Relaxed structures from a DFT study of Na on Cd's site at the I2 stacking fault on (0001) in CdS (P63mc)

They can include metastable forms and reference structures, such as a clean host or a free molecule. Learned potentials proposed many of the starting structures, and made any amorphous part.

A guest at one site (Cd95NaS96, charge -1), relaxed in r2SCAN:
192
Lattice="12.4917 -7.2121 0 0 14.4242 0 -2.082 -1.202 27.0713" pbc="T T T"
Na 0.001 -0.001 0
Cd 8.327 0 0.012
Cd 4.163 7.212 0.011
S 10.402 -3.606 2.547
S 4.165 0.006 2.548
S 2.087 3.605 2.548
S 10.412 3.601 2.548
S 8.324 7.218 2.548
S 2.077 10.813 2.548
S 6.242 -3.604 2.551
S 8.327 0 2.563
S 6.248 3.608 2.551
S -0.001 7.209 2.55
S 4.163 7.212 2.562
S -0.002 0 2.664
Cd 10.424 -6.017 3.386
Cd 4.152 -2.397 3.36
Cd 8.329 -2.409 3.374
Cd 2.065 1.193 3.386
Cd 6.238 1.203 3.373
Cd 10.412 1.207 3.374
Cd -0.001 4.796 3.361
Cd 4.16 4.803 3.373
Cd 8.338 4.815 3.36
Cd 2.078 8.419 3.373
Cd 6.251 8.414 3.374
Cd -0.002 12.039 3.386
S 4.163 -2.404 5.925
S 8.325 -2.402 5.933
S 6.247 1.204 5.933
S 10.408 1.2 5.933
S -0.001 4.808 5.925
S 4.165 4.81 5.933
S 8.327 4.809 5.925
S 2.081 8.412 5.933
S 6.243 8.416 5.933
S 10.392 -6 5.956
S 2.098 1.212 5.956
S -0.001 12.001 5.956
Cd -0.001 0 6.715
Cd 6.242 -3.604 6.753
Cd 10.409 -3.599 6.762
Cd 4.169 -0.003 6.761
Cd 8.327 0 6.754
Cd 2.081 3.613 6.762
Cd 6.248 3.608 6.753
Cd 10.403 3.604 6.762
Cd -0.001 7.21 6.753
Cd 4.163 7.212 6.754
Cd 8.321 7.208 6.762
Cd 2.087 10.816 6.762
S 6.246 -3.606 9.31
S 10.41 -3.601 9.318
S -0.001 0.001 9.29
S 4.167 -0.002 9.318
S 8.328 0 9.311
S 2.081 3.611 9.318
S 6.245 3.606 9.31
S 10.405 3.605 9.318
S 0 7.213 9.31
S 4.163 7.213 9.311
S 8.324 7.21 9.318
S 2.086 10.817 9.318
Cd 10.415 -6.012 10.126
Cd 4.166 -2.405 10.143
Cd 8.326 -2.403 10.139
Cd 2.076 1.199 10.125
Cd 6.247 1.204 10.139
Cd 10.409 1.201 10.138
Cd 0 4.812 10.143
Cd 4.165 4.81 10.139
Cd 8.325 4.807 10.144
Cd 2.081 8.413 10.139
Cd 6.244 8.415 10.138
Cd 0 12.027 10.126
S 10.412 -6.009 12.683
S 4.165 -2.403 12.695
S 8.328 -2.403 12.692
S 2.081 1.202 12.681
S 6.248 1.204 12.692
S 10.411 1.203 12.691
S 0.001 4.809 12.695
S 4.166 4.81 12.692
S 8.328 4.809 12.695
S 2.082 8.414 12.692
S 6.247 8.415 12.691
S 0.001 12.022 12.683
Cd 8.331 -4.809 13.525
Cd 2.08 -1.199 13.524
Cd 6.247 -1.2 13.529
Cd 10.41 -1.201 13.526
Cd 0.001 2.402 13.525
Cd 4.161 2.403 13.521
Cd 8.33 2.404 13.53
Cd 2.084 6.011 13.529
Cd 6.246 6.012 13.53
Cd 10.413 6.012 13.523
Cd 0 9.62 13.525
Cd 4.164 9.616 13.526
S 8.329 -4.808 16.073
S 2.083 -1.199 16.072
S 6.247 -1.201 16.076
S 10.411 -1.2 16.073
S 0.002 2.404 16.072
S 4.163 2.404 16.069
S 8.33 2.404 16.077
S 2.083 6.011 16.076
S 6.247 6.012 16.077
S 10.412 6.011 16.07
S 0 9.618 16.073
S 4.166 9.616 16.073
Cd 6.248 -3.606 16.919
Cd 10.412 -3.604 16.914
Cd 0 0 16.922
Cd 4.165 0.002 16.919
Cd 8.33 0 16.922
Cd 2.084 3.606 16.919
Cd 6.244 3.605 16.914
Cd 10.412 3.61 16.922
Cd 0.001 7.214 16.919
Cd 4.165 7.214 16.921
Cd 8.332 7.212 16.922
Cd 2.084 10.82 16.914
S 6.243 -3.605 19.46
S 10.411 -3.602 19.454
S -0.001 0 19.461
S 4.166 0.004 19.46
S 8.33 -0.002 19.462
S 2.086 3.607 19.46
S 6.243 3.605 19.454
S 10.411 3.61 19.462
S -0.001 7.21 19.46
S 4.162 7.216 19.462
S 8.331 7.212 19.462
S 2.086 10.818 19.454
Cd 8.33 -4.805 20.301
Cd 2.084 -1.203 20.302
Cd 6.246 -1.201 20.309
Cd 10.411 -1.203 20.316
Cd 0 2.407 20.301
Cd 4.166 2.405 20.316
Cd 8.326 2.405 20.301
Cd 2.082 6.011 20.309
Cd 6.246 6.009 20.301
Cd 10.411 6.011 20.332
Cd 0.003 9.617 20.301
Cd 4.163 9.618 20.315
S 8.331 -4.797 22.835
S 2.089 -1.209 22.835
S 6.245 -1.202 22.848
S -0.003 2.414 22.834
S 8.317 2.402 22.835
S 2.082 6.01 22.848
S 6.238 6.003 22.834
S 0.01 9.614 22.835
S 10.41 -1.2 22.855
S 4.162 2.404 22.855
S 10.409 6.011 22.86
S 4.165 9.616 22.854
Cd 6.252 -3.607 23.695
Cd 10.41 -3.609 23.706
Cd 0.012 0.007 23.709
Cd 4.159 -0.004 23.696
Cd 8.326 0.007 23.695
Cd 2.075 3.604 23.695
Cd 6.248 3.608 23.706
Cd 10.41 3.592 23.709
Cd 0.001 7.219 23.695
Cd 4.168 7.208 23.695
Cd 8.314 7.221 23.708
Cd 2.079 10.82 23.706
S 6.227 -3.587 26.237
S 10.408 -3.611 26.248
S 4.189 0.006 26.237
S 8.32 -0.025 26.236
S 0.088 0.052 26.201
S 10.409 3.503 26.201
S 2.099 3.625 26.236
S 6.249 3.608 26.248
S 0.007 7.187 26.236
S 4.138 7.219 26.236
S 8.24 7.262 26.201
S 2.076 10.821 26.248
Cd 4.158 -4.805 27.065
Cd 8.305 -4.823 27.053
Cd 2.08 -1.176 27.053
Cd 10.409 -1.208 27.064
Cd 0.02 2.391 27.054
Cd 4.168 2.407 27.065
Cd 8.349 2.393 27.054
Cd 6.246 6.036 27.053
Cd -0.024 9.604 27.054
